Relaxed structures: amorphous Si70Ti21Al9 oxide

A learned potential made each cell by melting and quenching, and DFT then relaxed it at 0 K.

A cell of the glass, with its volume free (Al4O68Si24Ti7), relaxed in r2SCAN+rVV10:
103
Lattice="11.5158 0 0 0 11.5158 0 0 0 11.5158" pbc="T T T"
O 10.566 2.388 0.05
O 0.629 6.798 0.023
O 8.213 3.727 0.102
Si 0.275 5.228 0.146
O 0.355 11.265 0.145
Al 6.875 2.638 0.237
O 5.082 9.698 0.399
Si 1.723 7.867 0.526
Si 6.632 9.265 0.742
Si 9.596 3.44 0.826
O 1.574 4.495 0.783
O 6.8 7.696 0.835
O 10.489 4.8 1.032
O 2.772 10.708 1.081
O 1.733 1.947 1.173
O 0.821 8.96 1.321
Si 1.176 10.537 1.348
O 2.773 7.118 1.487
O 5.729 5.221 1.656
Si 2.062 3.38 1.856
O 6.301 2.698 2.047
O 3.646 3.489 2.133
O 7.199 9.969 2.117
O 9.182 2.644 2.236
Al 6.32 6.763 2.207
Si 5.175 3.965 2.441
O 0.706 11.144 2.771
Si 3.421 7.418 2.925
O 4.977 7.605 2.949
Ti 7.757 2.166 3.191
O 1.104 3.472 3.183
O 9.733 10.316 3.223
Si 8.107 10.38 3.358
O 7.538 6.816 3.492
O 2.624 8.683 3.586
O 7.753 0.425 3.701
O 2.963 6.108 3.81
Si 11.169 10.665 3.897
O 5.308 4.201 4.014
O 7.999 3.176 4.642
O 7.78 9.316 4.595
Si 0.676 3.622 4.73
O 0.27 9.361 4.656
Si 7.769 7.636 4.816
O 5.185 10.127 4.797
O 3.539 0.77 4.942
O 11.09 0.369 4.967
Si 1.791 8.913 4.951
O 10.638 3.362 5.129
O 0.93 5.149 5.194
Si 2.235 6.064 5.232
Si 3.96 10.846 5.549
O 1.713 2.676 5.573
Al 4.878 4.444 5.629
Si 9.165 3.064 5.766
O 8.949 7.168 5.788
O 1.81 7.515 5.789
O 6.394 7.762 5.821
O 2.594 10.02 5.806
Si 3.13 1.95 5.97
O 4.335 2.938 6.21
O 3.4 5.427 6.227
O 9.157 1.537 6.291
Ti 6.33 9.741 6.263
Si 10.498 0.636 6.453
O 6.161 5.149 6.593
O 7.72 10.634 6.908
O 8.669 4.033 6.979
O 4.759 10.95 7.001
O 10.272 10.736 7.161
O 2.721 1.292 7.421
O 11.419 1.541 7.418
Al 9.333 7.099 7.499
Si 7.347 4.695 7.622
Ti 6.13 7.201 7.62
O 1.198 4.204 7.908
O 10.697 6.141 7.949
O 6.078 8.896 7.958
Si 8.946 10.237 7.955
Ti 1.335 2.328 8.091
O 7.78 6.228 8.127
Ti 3.182 5.625 8.193
O 9.078 8.665 8.192
O 4.511 6.807 8.284
Si 0.395 5.435 8.692
Ti 4.614 0.169 8.769
O 4.843 1.926 8.809
O 6.626 3.862 8.785
O 1.709 6.428 8.846
O 3.931 4.29 9.104
O 8.775 11.19 9.266
O 6.189 11.255 9.386
Si 5.215 3.34 9.464
O 1.385 1.945 9.8
O 11.49 4.794 10.124
O 3.572 10.941 10.054
Si 7.532 11.297 10.32
O 5.428 3.189 11.023
O 2.679 8.666 10.98
O 7.575 9.897 11.111
O 7.45 1.06 11.285
Ti 0.592 1.506 11.377
Si 3.589 9.987 11.373

A cell of the glass, with its volume free (Al2O65Si24Ti7), relaxed in r2SCAN+rVV10:
98
Lattice="11.3473 0 0 0 11.3473 0 0 0 11.3473" pbc="T T T"
O 0.29 9.985 0.02
O 10.654 5.544 0.197
O 5.13 9.874 0.414
O 9.153 10.524 0.373
O 7.014 0.582 0.517
O 1.641 7.907 0.832
O 0.982 2.678 0.87
O 10.092 8.046 0.927
Si 2.355 3.584 1.017
Si 9.427 4.822 0.97
O 1.967 5.145 0.989
Ti 0.67 6.38 1.122
O 7.506 8.317 1.156
O 5.353 2.303 1.416
O 8.665 5.984 1.825
Si 8.758 7.602 1.818
Si 6.409 1.198 1.922
O 10.243 1.2 2.04
O 10.126 3.729 1.966
Si 11.214 2.51 2.056
O 2.99 3.248 2.479
O 7.692 1.84 2.652
O 5.632 0.173 2.878
O 0.179 6.345 2.873
Si 9.045 1.078 3.145
O 9.071 8.203 3.28
O 8.632 10.87 3.316
O 0.773 2.34 3.413
O 3.08 0.805 3.479
Si 2.391 2.273 3.627
O 2.214 7.745 3.689
O 4.056 9.717 3.864
Si 4.403 11.299 3.908
Si 1.034 6.729 4.185
Si 8.972 9.54 4.17
O 9.536 1.816 4.492
Si 3.076 8.723 4.651
O 1.724 5.393 4.804
O 10.388 9.872 4.909
O 2.731 2.793 5.128
O 7.787 9.233 5.233
O 4.889 0.388 5.4
O 0.207 7.446 5.395
O 2.007 9.624 5.5
O 3.918 7.731 5.629
O 7.321 2.012 5.827
Si 8.898 2.478 5.828
O 8.94 4.112 5.825
Ti 0.325 9.173 5.959
Ti 2.313 4.279 6.05
Ti 5.902 1.287 6.607
O 3.852 5.183 6.727
O 6.596 5.234 6.655
Si 7.882 8.657 6.742
O 8.407 7.14 6.844
Si 3.722 6.829 6.935
O 9.621 1.899 7.123
Ti 8.459 5.292 7.127
O 1.007 4.038 7.237
O 5.039 2.66 7.368
O 6.475 8.998 7.482
O 8.901 9.676 7.479
O 2.219 7.023 7.563
O 0.099 9.726 7.694
Ti 5.659 4.332 7.807
O 6.548 0.263 8.011
O 4.79 7.234 8.049
O 10.035 5.184 8.088
Si 0.05 4.423 8.532
Si 10.081 9.916 8.524
O 7.543 4.091 8.634
Si 6.183 10.136 8.57
Al 9.935 1.803 8.793
O 4.678 10.115 9.145
O 9.872 0.057 9.206
Si 1.873 6.822 9.155
O 11.034 3.045 9.292
O 5.11 5.075 9.37
O 0.979 5.498 9.359
Si 4.783 6.643 9.574
O 1.186 8.182 9.683
O 9.859 8.892 9.771
O 8.481 1.959 9.9
O 7.144 9.94 9.946
O 3.231 6.718 10.041
Si 7.594 3.353 10.1
O 6.068 2.866 10.364
O 5.826 7.42 10.46
Ti 8.153 0.108 10.6
O 4.343 0.866 10.716
Si 4.227 10.595 10.661
O 2.718 10.1 10.827
Si 1.557 9.035 11.028
Si 4.797 2.332 11.236
O 3.467 3.256 11.226
O 8.323 4.165 11.292
Al 6.386 8.785 11.32
Si 10.177 9.337 11.3

A cell of the glass, with its volume free (Al4O66Si23Ti7), relaxed in r2SCAN+rVV10:
100
Lattice="11.2169 0 0 0 11.2169 0 0 0 11.2169" pbc="T T T"
O 7.703 4.6 0.021
O 0.819 5.746 0.037
O 5.349 5.709 0.341
Si 3.121 11.144 0.439
O 9.27 2.621 0.634
O 9.851 0.015 0.793
Si 10.734 6.363 0.785
Si 4.574 7.039 0.86
O 4.653 10.994 0.977
Si 8.721 4.054 1.137
O 9.891 5.124 1.418
Si 9.122 1.263 1.51
O 8.054 7.618 1.517
O 7.551 0.854 1.627
O 2.084 10.667 1.593
O 3.316 6.567 1.744
O 5.509 7.975 1.812
O 11.123 7.412 1.957
Ti 5.915 0.345 2.186
O 3.049 3.671 2.522
O 7.948 3.754 2.547
Si 6.846 7.451 2.576
O 5.126 1.858 2.746
O 9.858 1.598 2.911
O 6.572 5.898 2.922
Ti 2.797 5.411 3.025
Si 1.714 10.309 3.12
Si 0.559 7.508 3.442
O 1.68 8.715 3.421
O 0.237 10.849 3.541
O 6.236 10.565 3.64
Ti 4.333 3.135 3.667
Si 7.215 4.625 3.681
O 1.263 6.049 3.671
O 7.179 8.188 3.949
Si 10.956 1.126 3.972
O 2.795 11.153 4.04
O 1.143 1.981 4.095
O 5.993 3.807 4.413
O 3.961 5.085 4.373
O 10.747 7.732 4.66
Si 7.135 9.642 4.658
O 8.215 5.122 4.844
Si 2.317 1.207 4.944
O 8.618 10.187 4.897
O 3.562 2.291 5.25
O 10.312 1.194 5.455
Al 4.919 4.832 5.896
O 3.811 9.277 6.037
O 6.371 9.534 6.081
Al 9.242 11.177 6.142
O 6.116 6.014 6.232
Si 7.699 5.779 6.259
Ti 10.324 7.068 6.333
O 1.803 0.739 6.38
O 1.939 7.111 6.386
O 8.515 7.133 6.548
O 10.508 5.358 6.595
O 4.883 0.475 6.656
Si 5.062 10.126 6.787
O 3.496 4.917 6.929
Si 2.817 8.389 6.898
O 5.53 3.373 7.002
Al 4.288 2.029 7.053
O 0.676 3.188 7.142
O 7.987 0.572 7.152
Ti 0.367 1.496 7.339
O 10.557 10.774 7.316
O 7.963 4.556 7.384
Si 2.653 6.073 7.555
Al 10.38 4.002 7.714
O 10.856 8.074 7.797
O 9.723 2.329 7.964
O 3.639 7.392 8.008
O 2.106 9.325 8.037
Si 6.688 3.795 8.116
Si 8.421 1.438 8.421
Ti 0.222 9.619 8.371
O 4.985 9.696 8.38
O 3.471 2.165 8.549
O 7.228 2.467 8.841
O 1.708 5.788 8.789
O 1.075 1.162 9.008
O 6.067 4.828 9.191
O 10.64 4.586 9.327
Ti 3.722 8.942 9.411
O 8.787 0.497 9.68
Si 2.304 2.062 9.656
Si 0.898 4.862 9.876
O 10.789 9.898 10.007
O 1.769 3.527 10.112
O 7.251 7.003 10.264
O 2.878 10.156 10.387
Si 6.596 5.535 10.546
Si 9.435 10.561 10.597
O 4.196 7.863 10.746
O 8.335 9.374 10.763
O 9.828 7.168 10.921
O 2.811 1.396 11.064
Si 8.361 7.808 11.146

A cell of the glass, with its volume free (Al2O67Si24Ti8), relaxed in r2SCAN+rVV10:
101
Lattice="11.3739 0 0 0 11.3739 0 0 0 11.3739" pbc="T T T"
Si 0.52 8.747 0.326
O 10.382 0.538 0.511
O 2.098 1.481 0.596
O 6.444 1.747 0.723
O 0.141 7.237 0.733
O 6.896 5.833 0.893
O 10.464 4.973 1.463
O 0.781 9.628 1.656
Si 0.219 6.054 1.824
O 1.587 5.159 1.871
Al 10.286 1.237 2.034
O 9.27 2.637 2.007
Si 5.954 2.015 2.224
Ti 2.535 1.459 2.341
O 4.356 1.74 2.334
Si 7.368 6.087 2.37
Si 9.661 4.076 2.558
O 6.189 3.54 2.683
O 3.759 6.374 2.732
O 7.786 7.634 2.652
O 0.499 1.596 2.758
O 5.214 8.568 2.803
O 7.321 10.096 2.892
O 2.588 11.136 2.902
O 8.467 5.056 2.991
Si 1.621 9.848 3.012
O 9.521 0.101 3.193
Ti 2.801 4.941 3.196
O 6.905 1.197 3.265
O 0.023 6.732 3.319
O 2.557 8.576 3.316
Si 6.755 8.666 3.341
O 6.185 5.938 3.52
Si 3.966 7.791 3.486
Si 7.931 0.019 3.56
O 2.315 2.906 3.759
O 10.665 3.777 3.851
Si 5.909 4.438 3.987
O 0.515 10.166 4.161
O 4.319 4.184 4.315
Ti 0.446 2.521 4.39
O 1.977 5.585 4.622
Si 0.623 6.483 4.805
O 6.68 8.614 4.972
Ti 10.459 10.763 5.031
O 4.269 7.615 5.082
O 10.985 1.202 5.224
O 8.198 11.23 5.187
O 6.723 4.071 5.32
O 3.991 1.229 5.391
Ti 3.441 2.921 5.523
O 11.054 5.578 5.745
O 0.981 7.822 5.662
O 9.98 9.053 5.693
Si 5.332 8.562 5.884
O 4.635 10.052 5.858
O 6.554 1.667 6.242
O 1.667 2.928 6.271
Si 4.013 0.012 6.498
Si 7.694 0.588 6.557
Si 6.273 3.226 6.624
O 4.649 3.384 6.795
O 2.425 11.326 6.846
Ti 11.271 8.584 6.892
O 11.147 10.641 6.942
O 8.965 1.375 7.109
Si 10.797 5.521 7.342
O 5.67 8.051 7.364
O 9.369 4.832 7.501
O 7.208 10.852 7.602
Si 1.097 2.998 7.835
O 4.779 0.308 7.883
O 11.299 1.833 7.947
O 7.095 3.679 7.899
O 10.857 7.069 7.855
O 0.528 4.499 8.046
Ti 1.083 11.197 8.013
O 1.317 9.308 8.349
Si 9.746 1.592 8.487
Si 8.427 4.22 8.669
Si 6.065 11.138 8.743
O 2.175 2.378 8.862
Si 5.343 8.163 8.975
O 3.705 8.275 9.019
O 9.217 2.894 9.253
O 9.668 0.231 9.366
O 5.848 9.686 9.445
Si 2.53 9.235 9.5
O 6.537 1.052 9.625
O 3.002 10.795 9.638
O 8.138 5.294 9.774
O 5.845 6.907 9.81
O 0.741 0.249 9.879
Ti 2.661 1.186 10.269
O 6.01 3.78 10.444
O 4.293 1.783 10.542
Si 5.873 2.202 10.635
Al 6.613 5.486 10.589
Si 10.694 11.152 10.561
O 10.771 9.532 10.807
O 1.9 8.67 10.864

A cell of the glass, with its volume free (Al4O68Si24Ti7), relaxed in r2SCAN+rVV10:
103
Lattice="11.4868 0 0 0 11.4868 0 0 0 11.4868" pbc="T T T"
O 7.589 0.682 0.054
O 2.247 7.056 0.145
O 7.821 6.884 0.48
Si 11.256 0.346 1.024
Si 3.552 6.458 0.968
O 9.791 11.158 0.986
Si 8.868 5.833 1.078
Ti 2.149 9.44 1.144
O 7.54 9.625 1.138
O 0.89 10.67 1.247
Si 8.199 11.191 1.193
O 4.018 1.204 1.314
O 4.399 7.639 1.667
O 10.194 6.398 1.802
O 3.096 5.419 2.123
O 11.285 1.443 2.196
O 3.544 10.038 2.177
O 6.038 2.653 2.287
O 1.569 8.244 2.445
O 8.306 5.015 2.519
Si 4.638 1.883 2.657
O 8.82 2.384 2.727
O 7.651 11.415 2.694
Si 4.292 8.767 2.811
Al 7.387 9.688 2.912
Si 10.404 2.381 3.178
O 3.63 3.059 3.167
Ti 7.43 3.413 3.159
O 10.912 3.882 3.215
Al 10.128 5.416 3.238
Si 3.747 4.647 3.383
O 5.791 9.048 3.422
O 8.796 8.979 3.595
O 4.828 0.705 3.74
O 5.324 5.158 3.727
Si 1.793 8.445 4.047
O 3.464 8.25 4.124
O 1.469 9.984 4.427
O 10.432 1.694 4.644
O 10.21 6.091 4.801
O 3.26 5.174 4.87
O 7.176 3.143 4.959
O 0.983 7.439 4.999
Si 8.928 9.264 5.168
Si 4.81 5.592 5.295
Ti 5.596 8.73 5.406
O 9.163 10.902 5.414
Ti 4.632 0.49 5.527
O 7.37 8.942 5.622
Si 11.025 7.112 5.714
O 2.795 0.418 5.766
Si 10.27 0.591 5.766
O 10.165 8.5 5.833
Si 1.63 10.799 5.829
O 5.058 7.064 5.851
O 4.677 10.071 5.937
O 4.818 2.239 6.027
O 6.528 0.296 6.141
Si 6.12 3.163 6.208
O 0.187 11.448 6.159
O 5.577 4.68 6.353
O 1.957 9.682 6.957
O 9.477 1.212 7.08
O 11.244 6.583 7.237
Ti 7.873 11.475 7.189
O 6.755 2.878 7.689
O 8.409 9.809 7.686
O 0.438 1.521 8.628
Si 10.628 6.801 8.732
Ti 2.413 9.497 8.674
Al 10.188 1.416 8.766
O 10.293 8.386 8.848
O 4.215 9.874 8.787
O 7.251 0.396 8.871
O 9.487 5.664 9
Si 6.272 3.455 9.118
O 4.898 4.298 9.09
O 2.286 7.744 9.053
Si 9.325 9.7 9.056
O 9.941 11.192 9.25
O 9.557 2.907 9.439
O 1.207 10.559 9.513
O 2.499 5.217 9.744
Si 1.092 0.669 9.798
O 7.398 4.331 9.793
Si 9.034 4.359 9.897
O 0.202 6.481 9.936
O 2.661 1.063 10.108
O 5.862 2.151 10.138
Si 1.782 6.628 10.083
Si 6.625 0.667 10.276
Si 3.9 4.663 10.299
O 8.376 9.3 10.261
Si 4.663 9.761 10.345
O 5.733 8.672 10.744
O 5.255 11.322 10.674
O 0.198 1.029 11.12
Ti 4.028 1.603 11.069
O 3.219 9.598 11.085
O 3.669 3.34 11.191
O 4.499 5.763 11.342
Al 7.367 8.421 11.309
O 9.272 4.684 11.476

A cell of the glass, with its volume free (Al2O65Si24Ti7), relaxed in r2SCAN+rVV10:
98
Lattice="11.0314 0 0 0 11.0314 0 0 0 11.0314" pbc="T T T"
O 2.901 10.786 0.305
O 8.124 0.365 0.453
O 10.937 0.19 0.727
O 6.389 4.917 0.672
O 4.074 6.113 0.734
Ti 9.09 7.826 0.654
Si 9.569 1.01 0.834
O -0.001 6.623 0.821
Ti 0.554 9.515 0.764
O 5.584 10.429 0.769
O 2.757 3.252 0.893
O 10.915 3.811 0.892
O 7.783 8.993 1.133
Si 7.101 10.412 1.327
Si 4.17 11.027 1.297
O 4.489 1.602 1.524
Si 5.25 5.468 1.676
O 8.569 6.66 1.95
O 10.491 8.81 1.95
Si 3.72 2.91 2.155
O 9.4 1.652 2.293
Si 0.1 4.233 2.455
O 4.68 4.165 2.483
Ti 0.642 7.132 2.5
O 1.917 8.536 2.57
O 1.229 5.367 2.69
O 5.736 6.609 2.693
O 3.794 10.375 2.734
O 7.058 10.933 2.862
O 9.688 4.645 3.104
O 0.432 2.867 3.25
O 2.943 2.448 3.448
Si 9.12 6.137 3.373
Si 10.318 1.807 3.632
Si 2.906 9.341 3.593
O 10.433 7.019 3.798
O 0.045 0.439 4.026
Ti 6.393 7.175 4.279
O 3.882 8.297 4.347
Si 6.744 10.596 4.424
O 7.947 6.27 4.477
O 6.61 8.989 4.559
O 2.086 10.077 4.774
O 5.438 0.446 4.926
O 9.425 2.31 4.88
Si 2.706 2.797 5
O 1.871 4.166 5.207
O 7.977 0.139 5.341
Si 1.086 0.212 5.259
O 5.242 6.474 5.489
O 1.887 1.568 5.628
O 6.886 2.514 5.647
O 4.215 2.829 5.609
O 2.511 6.615 5.747
Si 3.912 7.391 5.695
Si 8.278 1.676 5.814
Si 5.434 1.798 5.863
Si 1.553 5.405 6.192
O 0.048 6.01 6.348
O 0.269 10.906 6.584
O 4.127 8.251 7.028
O 5.323 1.368 7.409
O 8.751 1.716 7.377
O 10.873 8.547 7.362
Si 10.466 6.991 7.528
O 1.988 4.822 7.629
O 8.842 6.882 7.576
Si 0.163 10.031 7.938
O 6.457 7.966 8.314
Si 4.844 8.094 8.479
Si 7.657 6.933 8.692
O 9.885 10.672 8.739
O 6.91 5.47 8.765
O 1.491 10.163 8.824
O 7.028 0.074 8.918
Si 5.907 1.269 8.895
O 0.159 6.503 8.879
Ti 8.646 0.89 8.967
Si 1.467 4.344 9.049
O 4.259 6.71 9.144
O 2.195 2.882 9.255
O 10.957 3.953 9.281
O 4.344 9.337 9.332
O 6.874 2.516 9.401
O 4.619 1.258 9.854
Al 2.774 9.707 9.914
O 4.484 4.197 9.96
Ti 6.925 4.282 10.087
O 2.116 5.454 10.126
O 8.303 7.233 10.14
Si 3.763 5.675 10.247
Al 0.711 7.197 10.34
Ti 3.529 2.633 10.376
O 9.648 2.007 10.509
O 8.68 4.377 10.501
O 10.539 8.682 10.524
Si 10.075 3.629 10.581
O 1.961 8.365 10.777
